Relaxed structures from a DFT study of these cases:
- an O vacancy with added F near the interface of amorphous Al2O3 on amorphous In3GaZn2O8
- an O vacancy near the interface of amorphous Al2O3 on amorphous In3GaZn2O8

They can include metastable forms and reference structures, such as a clean host or a free molecule. Learned potentials proposed many of the starting structures, and made any amorphous part.

A periodic cell (Al52FGa10In30O157Zn20, net moment 1 μB), relaxed in r2SCAN:
270
Lattice="11 0 0 0 11 0 0 0 26.1985" pbc="T T T"
O 7.54 9.482 0.237
O 0.334 10.07 0.2
In 8.226 3.53 0.407
In 2.555 3.752 0.64
O 5.535 7.167 0.607
Zn 6.943 0.249 0.805
Zn 3.602 0.344 0.776
O 9.226 5.194 0.993
Ga 5.727 5.279 1.039
O 5.975 3.2 1.143
In 3.462 7.46 1.095
In 9.393 9.109 1.08
O 1.31 7.736 1.153
O 3.852 5.226 1.409
In 0.093 6.027 1.429
Zn 0.046 2.435 1.62
O 9.179 2.247 1.702
O 3.274 9.674 1.725
O 3.293 2.047 1.901
Zn 1.339 9.717 1.954
O 1.037 3.99 2.267
O 5.85 0.123 2.414
O 9.443 7.5 2.414
O 0.865 0.798 2.541
O 8.858 10.531 2.56
O 6.528 5.636 2.741
Zn 8.461 5.736 2.705
In 5.331 2.13 2.788
O 3.936 7.267 3.156
Zn 4.13 5.201 3.413
Ga 10.334 0.106 3.49
Ga 2.336 1.549 3.457
Zn 8.873 2.745 3.527
O 0.566 6.518 3.617
O 0.246 9.45 3.632
In 4.289 9.457 3.559
O 7.166 1.984 3.921
O 9.444 4.521 4.006
Ga 10.195 7.746 4.128
In 7.273 10.708 4.127
O 4.706 3.534 4.202
O 6.165 8.928 4.182
O 3.542 0.373 4.252
In 0.649 4.441 4.321
Zn 2.309 7.131 4.28
O 10.054 1.515 4.59
In 6.428 6.895 4.561
O 2.656 5.302 4.818
O 1.776 2.581 4.878
O 8.547 7.142 5.024
O 2.957 8.717 5.214
Zn 1.19 9.5 5.371
In 6.328 2.885 5.617
O 8.834 10.169 5.583
O 6.855 4.997 5.671
O 6.339 0.505 5.945
O 10.858 8.111 5.91
Zn 4.308 0.518 6.012
In 8.961 5.011 6.057
In 3.164 3.892 6.166
O 0.104 4.839 6.317
O 5.211 6.963 6.29
In 9.179 1.058 6.455
Zn 1.213 1.577 6.514
O 4.527 2.377 6.61
O 8.154 2.959 6.741
In 8.878 8.421 6.858
O 1.277 10.647 6.873
Zn 0.392 6.569 7.069
In 3.876 8.236 7.112
Zn 5.884 5.484 7.314
O 10.657 1.895 7.548
O 4.334 10.298 7.57
O 2.128 2.863 7.718
O 9.364 6.446 7.662
O 1.796 7.752 7.885
In 6.457 10.779 7.943
O 4.188 4.726 8.068
O 7.192 8.793 8.066
Ga 0.951 9.467 8.218
O 8.361 0.573 8.368
In 3.995 2.564 8.689
In 7.786 2.761 8.842
O 10.198 9.176 8.814
O 5.935 1.679 8.904
O 6.843 4.808 8.919
In 0.39 3.035 9.074
Zn 8.649 5.599 9.25
O 4.365 8.065 9.26
O 9.459 3.848 9.692
In 3.953 10.171 9.721
Zn 2.315 7.502 9.825
O 1.844 9.672 9.847
O 3.226 1.105 10.001
In 4.871 5.188 10.033
In 6.547 8.184 9.966
In 9.293 0.053 10.137
O 10.83 1.387 10.426
O 1.844 3.721 10.393
O 8.522 7.194 10.427
Ga 10.178 8.045 10.351
O 5.989 10.214 10.375
O 0.567 6.912 10.641
Zn 1.462 0.446 10.663
O 4.645 3.24 10.719
O 7.954 1.647 10.869
Zn 5.967 1.672 10.916
O 3.233 6.289 11.067
O 6.054 6.457 11.194
O 9.881 9.512 11.531
Ga 3.004 2.722 11.555
In 9.282 2.906 11.817
In 1.435 5.286 11.839
F 3.568 9.496 11.976
Zn 7.936 6.319 12.132
O 2.117 1.248 12.34
O 10.85 4.004 12.436
In 4.516 7.297 12.38
O 7.978 4.476 12.601
Zn 5.772 10.403 12.644
O 5.298 1.216 12.684
O 6.115 8.568 12.722
O 2.907 4.055 12.844
O 10.02 1.386 13.314
Ga 9.903 8.96 13.302
O 8.655 7.58 13.48
Ga 0.836 1.433 13.608
In 2.404 9.457 13.739
O 0.602 8.36 13.751
O 0.924 5.644 14.044
O 3.385 7.595 14.013
Ga 5.886 2.02 14.212
O 5.668 3.869 14.236
Al 10.954 4.211 14.163
Al 7.521 4.182 14.279
Zn 3.81 4.38 14.411
O 7.689 2.389 14.495
In 7.108 8.503 14.59
O 6.428 10.491 14.65
O 1.309 10.961 14.624
O 0.936 2.872 14.743
O 9.416 9.91 14.834
O 9.44 4.48 15.046
Al 0.724 7.068 14.967
In 9.139 1.056 15.22
O 7.261 5.684 15.341
O 3.061 9.396 15.767
O 5.235 1.551 15.94
O 4.028 5.773 15.882
O 10.183 7.242 15.865
Al 3.628 7.64 15.887
O 5.601 7.677 15.936
Al 8.946 5.957 15.956
O 1.908 6.902 16.232
Al 6.164 0.055 16.285
O 3.01 3.526 16.277
Al 9.752 8.953 16.324
Al 1.815 10.534 16.328
Al 5.749 5.842 16.379
Al 1.208 2.644 16.506
O 8.062 8.454 16.625
O 10.382 2.061 16.697
Al 2.359 5.198 16.691
O 7.839 0.379 16.814
O 2.052 1.16 16.908
Al 4.53 2.852 16.966
O 0.642 4.323 17.031
O 0.271 9.721 16.961
O 5.714 4.177 17.216
Al 9.752 3.58 17.387
O 5.486 9.844 17.376
O 8.864 5.163 17.536
Al 6.518 8.27 17.492
O 8.016 2.884 17.823
O 3.842 7.761 17.869
O 6.591 6.409 17.958
Al 7.239 4.456 18.115
O 2.571 10.269 18.232
Al 4.076 9.421 18.344
Al 7.896 1.232 18.357
O 2.534 5.316 18.446
O 4.186 2.045 18.472
Al 2.519 1.155 18.742
Al 0.811 9.636 18.703
O 1.411 2.6 18.826
Al 2.687 6.977 18.954
Al 1.088 4.394 19.086
O 6.442 0.617 19.166
O 10.171 3.511 19.179
O 1.305 8.014 19.171
O 6.793 8.56 19.245
O 10.128 9.116 19.294
O 9.305 0.908 19.383
O 0.013 5.776 19.438
Al 10.861 1.878 19.549
O 0.768 0.236 19.569
Al 7.18 6.827 19.69
O 7.47 4.762 19.867
Al 9.406 5.058 19.949
Al 10.633 7.457 19.915
Al 5.053 1.568 19.983
O 8.893 6.83 20.029
O 4.501 9.39 20.136
Al 6.347 10.017 20.293
Al 9.448 10.379 20.28
O 3.319 0.911 20.422
O 3.4 6.809 20.554
O 1.803 4.347 20.906
O 5.897 6.417 20.866
O 5.893 2.858 20.97
O 7.937 10.236 21.075
O 0.404 1.933 21.288
Al 6.104 4.662 21.318
Al 4.795 7.793 21.3
O 5.538 0.391 21.39
Al 0.922 0.221 21.485
O 2.037 9.844 21.542
Al 3.758 10.501 21.492
O 9.81 4.659 21.628
O 0.114 7.45 21.628
Al 2.912 5.526 21.651
O 10.378 10.435 21.754
O 6.135 8.81 21.965
Al 1.34 3.126 22.095
O 4.331 4.596 22.199
Al 6.484 1.697 22.31
Al 1.663 8.181 22.393
Al 0.078 5.779 22.53
O 3.591 8.309 22.58
O 8.144 2.307 22.688
Al 7.516 9.596 22.664
O 7.15 4.875 22.822
O 1.857 6.333 22.811
O 2.731 2.438 23.005
Al 8.787 4.114 22.973
O 0.608 4.075 23.339
O 3.945 10.933 23.3
O 0.993 0.44 23.437
Al 10.406 10.012 23.446
Al 4.114 3.422 23.511
O 8.936 8.914 23.478
O 6.988 0.1 23.564
O 5.556 2.407 23.683
O 9.775 5.899 23.768
Al 2.624 0.888 23.889
O 0.704 8.823 23.861
O 4.955 6.445 24.059
Al 6.503 5.773 24.228
Al 4.097 7.916 24.209
Al 8.529 1.535 24.267
Al 9.197 7.389 24.424
Al 5.376 10.809 24.352
O 9.804 0.338 24.576
O 9.311 3.37 24.598
O 7.501 7.124 24.839
O 5.341 9.104 24.815
Al 0.038 3.866 24.972
O 3.978 3.401 25.291
O 2.771 8.048 25.34
Al 0.507 0.616 25.37
O 2.325 0.636 25.565
O 7.432 1.795 25.649
Al 5.655 2.594 25.587
O 6.553 4.612 25.563
Al 0.978 8.412 25.623
O 5.158 0.775 25.826
O 10.222 7.776 25.798
Al 6.506 8.224 25.829
O 0.429 2.343 25.856
O 0.995 4.967 25.966

A periodic cell (Al52FGa10In30O157Zn20, charge +1), relaxed in r2SCAN:
270
Lattice="11 0 0 0 11 0 0 0 26.1985" pbc="T T T"
O 0.332 10.069 0.216
O 7.537 9.476 0.256
In 8.241 3.518 0.401
In 2.554 3.751 0.642
O 5.545 7.161 0.63
Zn 6.925 0.238 0.81
Zn 3.596 0.341 0.777
O 9.226 5.184 1.014
Ga 5.731 5.272 1.05
In 3.471 7.454 1.101
In 9.393 9.112 1.086
O 5.977 3.198 1.159
O 1.32 7.735 1.169
O 3.854 5.219 1.422
In 0.088 6.036 1.422
Zn 0.05 2.438 1.621
O 9.185 2.239 1.713
O 3.276 9.674 1.737
O 3.298 2.044 1.914
Zn 1.341 9.714 1.958
O 1.043 3.985 2.279
O 5.85 0.112 2.439
O 9.439 7.499 2.423
O 0.868 0.799 2.552
O 8.857 10.522 2.581
Zn 8.459 5.732 2.714
In 5.333 2.126 2.796
O 6.526 5.631 2.764
O 3.949 7.264 3.167
Zn 4.125 5.19 3.417
Ga 10.337 0.111 3.49
Ga 2.339 1.548 3.462
Zn 8.874 2.741 3.53
O 0.564 6.519 3.627
O 0.245 9.451 3.639
In 4.297 9.461 3.558
O 7.166 1.98 3.933
O 9.443 4.515 4.019
Ga 10.193 7.748 4.129
In 7.276 10.704 4.139
O 4.703 3.526 4.219
O 6.157 8.932 4.229
O 3.541 0.371 4.266
In 0.647 4.442 4.322
Zn 2.311 7.129 4.266
O 10.05 1.508 4.605
In 6.42 6.891 4.564
O 2.656 5.301 4.83
O 1.773 2.577 4.885
O 8.542 7.138 5.03
O 2.953 8.713 5.212
Zn 1.19 9.5 5.368
In 6.331 2.881 5.626
O 8.829 10.164 5.6
O 6.856 4.992 5.684
O 10.852 8.114 5.915
Zn 4.322 0.517 6.014
O 6.354 0.511 5.968
In 8.96 5.01 6.06
In 3.164 3.873 6.156
O 0.103 4.835 6.323
O 5.2 6.942 6.291
In 9.171 1.054 6.464
Zn 1.199 1.577 6.515
O 4.531 2.374 6.622
O 8.154 2.958 6.755
In 8.873 8.413 6.855
O 1.275 10.646 6.87
Zn 0.394 6.568 7.056
In 3.876 8.232 7.095
Zn 5.874 5.468 7.317
O 10.651 1.887 7.562
O 4.335 10.285 7.557
O 2.125 2.859 7.718
O 9.366 6.443 7.666
O 1.796 7.753 7.874
In 6.455 10.77 7.964
O 4.184 4.723 8.084
O 7.187 8.772 8.053
Ga 0.947 9.467 8.21
O 8.36 0.56 8.376
In 3.989 2.565 8.696
O 10.196 9.181 8.809
O 5.939 1.693 8.907
In 7.784 2.76 8.851
O 6.838 4.812 8.929
In 0.391 3.033 9.078
Zn 8.65 5.594 9.25
O 4.361 8.054 9.244
O 9.455 3.843 9.691
In 3.948 10.152 9.704
Zn 2.306 7.499 9.81
O 1.84 9.665 9.839
O 3.244 1.082 9.984
In 4.864 5.179 10.045
In 6.541 8.179 9.951
In 9.313 0.065 10.131
Ga 10.167 8.052 10.343
O 5.998 10.213 10.289
O 10.853 1.38 10.423
O 1.85 3.735 10.385
O 8.51 7.202 10.412
O 0.552 6.914 10.62
Zn 1.489 0.453 10.66
O 4.638 3.233 10.726
Zn 5.96 1.635 10.908
O 7.959 1.637 10.867
O 3.225 6.301 11.057
O 6.041 6.474 11.18
O 9.861 9.521 11.515
Ga 3 2.756 11.573
In 9.263 2.906 11.832
In 1.424 5.303 11.833
F 3.559 9.506 11.966
Zn 7.938 6.33 12.123
O 2.124 1.275 12.334
O 10.852 3.992 12.411
In 4.506 7.315 12.369
O 7.954 4.487 12.565
O 5.306 1.219 12.686
O 6.107 8.588 12.704
Zn 5.742 10.412 12.74
O 2.912 4.097 12.843
O 10.018 1.384 13.306
Ga 9.893 8.985 13.297
O 8.645 7.604 13.451
Ga 0.835 1.444 13.601
O 0.593 8.374 13.727
In 2.399 9.46 13.744
O 0.897 5.668 14
O 3.386 7.601 14.005
Al 10.946 4.223 14.138
Ga 5.883 2.052 14.211
O 5.667 3.894 14.219
Al 7.527 4.207 14.259
Zn 3.806 4.4 14.424
O 7.691 2.406 14.466
In 7.102 8.484 14.596
O 1.317 10.975 14.616
O 0.932 2.89 14.727
O 6.419 10.472 14.668
O 9.414 9.924 14.83
Al 0.711 7.079 14.947
O 9.417 4.512 14.976
In 9.129 1.07 15.219
O 7.254 5.715 15.319
O 10.17 7.253 15.843
O 3.053 9.4 15.761
O 5.234 1.562 15.928
O 4.026 5.784 15.889
Al 8.945 5.958 15.938
Al 3.622 7.645 15.893
O 5.594 7.687 15.94
O 1.897 6.899 16.208
Al 6.156 0.063 16.295
O 3.008 3.537 16.27
Al 9.747 8.964 16.323
Al 1.813 10.544 16.332
Al 5.75 5.852 16.381
Al 1.2 2.655 16.492
O 8.056 8.47 16.623
O 10.373 2.078 16.68
Al 2.348 5.205 16.698
O 7.832 0.395 16.812
O 2.041 1.174 16.906
Al 4.529 2.861 16.965
O 0.636 4.327 17.027
O 0.268 9.728 16.958
O 5.722 4.181 17.203
Al 9.751 3.573 17.421
O 5.479 9.85 17.384
O 8.86 5.152 17.506
Al 6.517 8.28 17.499
O 8.015 2.883 17.843
O 3.829 7.768 17.869
O 6.595 6.415 17.957
Al 7.241 4.459 18.117
O 2.569 10.277 18.223
Al 7.896 1.23 18.368
O 2.529 5.323 18.45
Al 4.071 9.426 18.355
O 4.187 2.05 18.468
Al 2.517 1.163 18.743
Al 0.808 9.639 18.704
O 1.407 2.604 18.84
Al 2.687 6.98 18.966
Al 1.093 4.396 19.107
O 6.44 0.616 19.173
O 10.169 3.511 19.2
O 1.305 8.018 19.174
O 6.793 8.562 19.251
O 10.127 9.116 19.295
O 9.309 0.905 19.387
O 0.011 5.774 19.449
O 0.771 0.235 19.578
Al 10.864 1.877 19.57
Al 7.183 6.829 19.695
O 7.474 4.77 19.868
Al 10.636 7.458 19.924
Al 5.053 1.572 19.983
Al 9.407 5.061 19.977
O 8.895 6.832 20.039
O 4.5 9.392 20.144
Al 6.349 10.018 20.303
Al 9.45 10.376 20.287
O 3.326 0.913 20.419
O 3.402 6.808 20.562
O 1.81 4.346 20.916
O 5.899 6.421 20.874
O 5.891 2.865 20.972
O 7.939 10.236 21.084
O 0.407 1.929 21.303
Al 6.103 4.667 21.327
Al 4.796 7.796 21.307
O 5.54 0.396 21.399
Al 0.923 0.216 21.494
Al 3.763 10.509 21.498
O 0.121 7.448 21.636
O 2.045 9.848 21.557
O 9.81 4.657 21.651
Al 2.916 5.528 21.664
O 10.38 10.428 21.761
O 6.134 8.816 21.975
Al 1.348 3.123 22.104
O 4.335 4.599 22.214
Al 6.478 1.707 22.309
Al 1.668 8.179 22.404
Al 0.085 5.778 22.548
O 3.594 8.299 22.592
O 8.142 2.297 22.695
Al 7.523 9.59 22.672
O 7.153 4.869 22.832
O 1.861 6.332 22.826
O 2.738 2.43 23.013
Al 8.783 4.092 22.982
O 0.62 4.073 23.348
O 3.95 10.93 23.31
O 0.989 0.436 23.451
Al 4.115 3.419 23.521
O 8.94 8.907 23.491
Al 10.409 10.006 23.454
O 7.003 0.096 23.584
O 5.559 2.404 23.694
O 9.796 5.897 23.796
Al 2.624 0.88 23.897
O 0.707 8.819 23.875
O 4.962 6.44 24.09
Al 6.511 5.766 24.241
Al 4.101 7.911 24.219
Al 8.503 1.495 24.267
Al 9.206 7.384 24.439
Al 5.381 10.804 24.361
O 9.8 0.326 24.588
O 9.311 3.364 24.607
O 5.345 9.1 24.828
O 7.511 7.115 24.856
Al 0.036 3.868 24.974
O 3.98 3.396 25.305
Al 0.502 0.616 25.374
O 2.776 8.048 25.355
O 2.321 0.631 25.574
Al 5.659 2.594 25.598
O 6.559 4.603 25.577
Al 0.984 8.411 25.634
O 7.43 1.787 25.664
O 5.161 0.769 25.84
O 10.228 7.769 25.82
Al 6.509 8.215 25.838
O 0.433 2.345 25.864
O 0.994 4.966 25.978

A periodic cell (Al52FGa10In30O157Zn20, charge +1), relaxed in HSE06:
270
Lattice="11 0 0 0 11 0 0 0 26.1985" pbc="T T T"
O 0.326 10.056 0.208
O 7.536 9.464 0.251
In 8.248 3.518 0.392
O 5.535 7.176 0.609
In 2.583 3.752 0.652
Zn 6.917 0.224 0.793
Zn 3.599 0.338 0.769
O 9.247 5.164 1.019
Ga 5.743 5.294 1.04
O 5.997 3.199 1.141
In 3.47 7.46 1.088
O 1.318 7.709 1.141
In 9.382 9.09 1.075
O 3.872 5.219 1.415
In 0.101 6.012 1.409
Zn 0.064 2.422 1.604
O 9.195 2.252 1.704
O 3.276 9.668 1.739
O 3.31 2.037 1.916
Zn 1.339 9.703 1.944
O 1.06 3.972 2.276
O 5.86 0.126 2.434
O 9.461 7.49 2.405
O 0.875 0.794 2.557
O 8.866 10.494 2.582
Zn 8.475 5.723 2.712
In 5.362 2.13 2.77
O 6.535 5.663 2.751
O 3.931 7.262 3.144
Zn 4.13 5.17 3.412
Ga 10.344 0.094 3.478
Ga 2.352 1.536 3.464
Zn 8.887 2.712 3.529
O 0.571 6.5 3.61
O 0.257 9.442 3.635
In 4.276 9.44 3.562
O 7.171 1.967 3.936
O 9.449 4.495 4.017
Ga 10.209 7.738 4.108
In 7.273 10.699 4.136
O 4.729 3.503 4.192
O 6.143 8.935 4.205
O 3.517 0.333 4.277
In 0.654 4.433 4.308
Zn 2.318 7.098 4.263
O 10.047 1.472 4.606
In 6.438 6.902 4.559
O 2.672 5.27 4.832
O 1.78 2.569 4.882
O 8.545 7.14 5.002
O 2.944 8.684 5.215
Zn 1.192 9.489 5.379
In 6.331 2.883 5.606
O 8.802 10.168 5.616
O 6.869 4.988 5.672
O 10.838 8.107 5.897
Zn 4.346 0.518 6.003
O 6.363 0.511 5.97
In 8.966 4.988 6.043
In 3.141 3.856 6.176
O 0.104 4.849 6.287
O 5.212 6.941 6.269
In 9.167 1.052 6.468
Zn 1.185 1.579 6.523
O 4.538 2.384 6.613
O 8.131 2.946 6.753
In 8.87 8.399 6.822
O 1.226 10.644 6.879
Zn 0.377 6.572 7.046
In 3.883 8.216 7.077
Zn 5.874 5.455 7.298
O 10.623 1.974 7.516
O 4.365 10.259 7.533
O 9.345 6.426 7.638
O 2.134 2.838 7.739
O 1.79 7.751 7.862
O 7.205 8.773 8.024
In 6.479 10.767 7.952
O 4.186 4.71 8.076
Ga 0.944 9.459 8.22
O 8.373 0.563 8.391
In 4.008 2.545 8.688
In 7.79 2.758 8.845
O 10.203 9.171 8.822
O 5.957 1.688 8.918
O 6.826 4.809 8.926
In 0.379 3.009 9.094
Zn 8.643 5.584 9.236
O 4.376 8.027 9.196
O 9.444 3.829 9.7
In 3.973 10.121 9.663
Zn 2.277 7.505 9.802
O 1.872 9.645 9.826
O 3.294 1.039 9.942
In 6.534 8.148 9.886
In 4.841 5.194 10.025
In 9.316 0.078 10.151
O 6.003 10.156 10.269
O 10.901 1.322 10.364
O 1.801 3.777 10.391
O 8.493 7.192 10.405
Ga 10.139 8.06 10.351
O 0.525 6.93 10.64
Zn 1.558 0.454 10.652
O 4.599 3.251 10.711
O 7.973 1.649 10.877
Zn 5.95 1.653 10.913
O 3.208 6.319 11.041
O 6.008 6.495 11.155
O 9.825 9.521 11.527
Ga 2.965 2.847 11.581
In 1.381 5.337 11.841
In 9.224 2.937 11.865
F 3.525 9.509 11.995
Zn 7.896 6.361 12.132
O 2.127 1.354 12.31
O 10.837 3.984 12.422
In 4.477 7.32 12.356
O 7.941 4.513 12.596
O 5.354 1.212 12.693
O 2.908 4.182 12.842
O 6.056 8.566 12.766
Zn 5.743 10.397 12.758
O 10.034 1.406 13.319
Ga 9.872 8.99 13.312
O 8.61 7.631 13.468
Ga 0.853 1.46 13.599
O 0.569 8.377 13.756
In 2.386 9.413 13.771
O 0.842 5.686 13.984
O 3.383 7.574 14.014
Al 10.935 4.219 14.147
Ga 5.9 2.036 14.228
O 5.665 3.874 14.242
Al 7.517 4.206 14.283
Zn 3.81 4.393 14.44
O 7.704 2.408 14.466
In 7.073 8.483 14.622
O 1.368 10.987 14.595
O 0.945 2.903 14.733
O 6.428 10.475 14.688
O 9.428 9.946 14.841
O 9.415 4.507 14.999
Al 0.688 7.072 14.964
In 9.138 1.081 15.223
O 7.252 5.702 15.348
O 3.041 9.376 15.774
O 5.249 1.558 15.943
O 4.027 5.776 15.916
O 10.152 7.255 15.86
Al 3.613 7.624 15.904
Al 8.94 5.95 15.956
O 5.591 7.675 15.96
O 1.889 6.872 16.204
Al 6.171 0.061 16.315
O 3.018 3.531 16.278
Al 9.74 8.972 16.324
Al 1.816 10.544 16.329
Al 5.748 5.846 16.407
Al 1.2 2.655 16.5
O 8.047 8.488 16.624
O 10.374 2.086 16.674
Al 2.355 5.193 16.717
O 7.843 0.409 16.816
O 2.037 1.171 16.908
Al 4.538 2.857 16.975
O 0.645 4.322 17.038
O 0.27 9.728 16.952
O 5.727 4.177 17.225
Al 9.759 3.573 17.429
O 5.482 9.844 17.39
O 8.871 5.151 17.525
Al 6.517 8.274 17.509
O 8.027 2.889 17.855
O 3.82 7.762 17.874
O 6.605 6.41 17.967
Al 7.25 4.46 18.128
O 2.57 10.278 18.22
Al 7.904 1.236 18.373
Al 4.067 9.42 18.35
O 4.189 2.044 18.472
O 2.526 5.32 18.463
Al 2.521 1.159 18.743
Al 0.81 9.638 18.698
O 1.412 2.599 18.84
Al 2.683 6.977 18.974
Al 1.089 4.391 19.111
O 6.446 0.619 19.168
O 10.184 3.512 19.204
O 1.305 8.019 19.174
O 6.786 8.551 19.256
O 10.133 9.115 19.289
O 9.32 0.907 19.383
O 0.015 5.774 19.451
O 0.773 0.23 19.577
Al 10.874 1.874 19.572
Al 7.186 6.822 19.704
O 7.478 4.774 19.876
Al 10.639 7.459 19.921
Al 5.057 1.568 19.985
Al 9.412 5.065 19.971
O 8.899 6.832 20.033
O 4.5 9.392 20.138
Al 6.348 10.015 20.299
Al 9.46 10.378 20.278
O 3.331 0.908 20.415
O 3.408 6.804 20.564
O 1.812 4.346 20.921
O 5.903 6.417 20.882
O 5.892 2.865 20.975
O 7.945 10.234 21.066
O 0.421 1.924 21.301
Al 6.106 4.665 21.337
Al 4.8 7.797 21.302
O 5.547 0.398 21.391
Al 0.928 0.211 21.49
Al 3.765 10.505 21.489
O 9.815 4.658 21.642
O 0.125 7.447 21.631
O 2.049 9.845 21.555
Al 2.919 5.527 21.667
O 10.383 10.428 21.753
O 6.135 8.826 21.958
Al 1.35 3.124 22.104
O 4.333 4.596 22.225
Al 6.488 1.709 22.309
Al 1.669 8.177 22.398
Al 0.084 5.777 22.534
O 3.595 8.299 22.583
O 8.144 2.314 22.698
Al 7.523 9.601 22.654
O 7.153 4.872 22.838
O 1.857 6.332 22.819
O 2.732 2.433 23.023
Al 8.796 4.122 22.991
O 0.614 4.074 23.343
O 3.953 10.936 23.294
O 0.992 0.429 23.442
Al 10.406 10.002 23.442
Al 4.119 3.41 23.524
O 8.935 8.911 23.471
O 7.003 0.102 23.563
O 5.559 2.394 23.692
O 9.775 5.899 23.766
Al 2.623 0.874 23.888
O 0.704 8.817 23.864
O 4.968 6.458 24.083
Al 6.51 5.775 24.239
Al 4.102 7.923 24.211
Al 8.522 1.517 24.259
Al 5.385 10.818 24.338
Al 9.203 7.39 24.416
O 9.803 0.325 24.569
O 9.323 3.367 24.606
O 7.51 7.127 24.84
O 5.346 9.114 24.81
Al 0.056 3.833 24.971
O 3.992 3.389 25.306
O 2.778 8.053 25.347
Al 0.507 0.592 25.357
O 2.324 0.606 25.559
O 7.439 1.794 25.648
Al 5.669 2.585 25.592
O 6.573 4.629 25.585
Al 0.978 8.407 25.622
O 5.17 0.764 25.83
O 0.434 2.312 25.85
O 10.22 7.774 25.795
Al 6.503 8.22 25.814
O 1.008 4.922 25.982
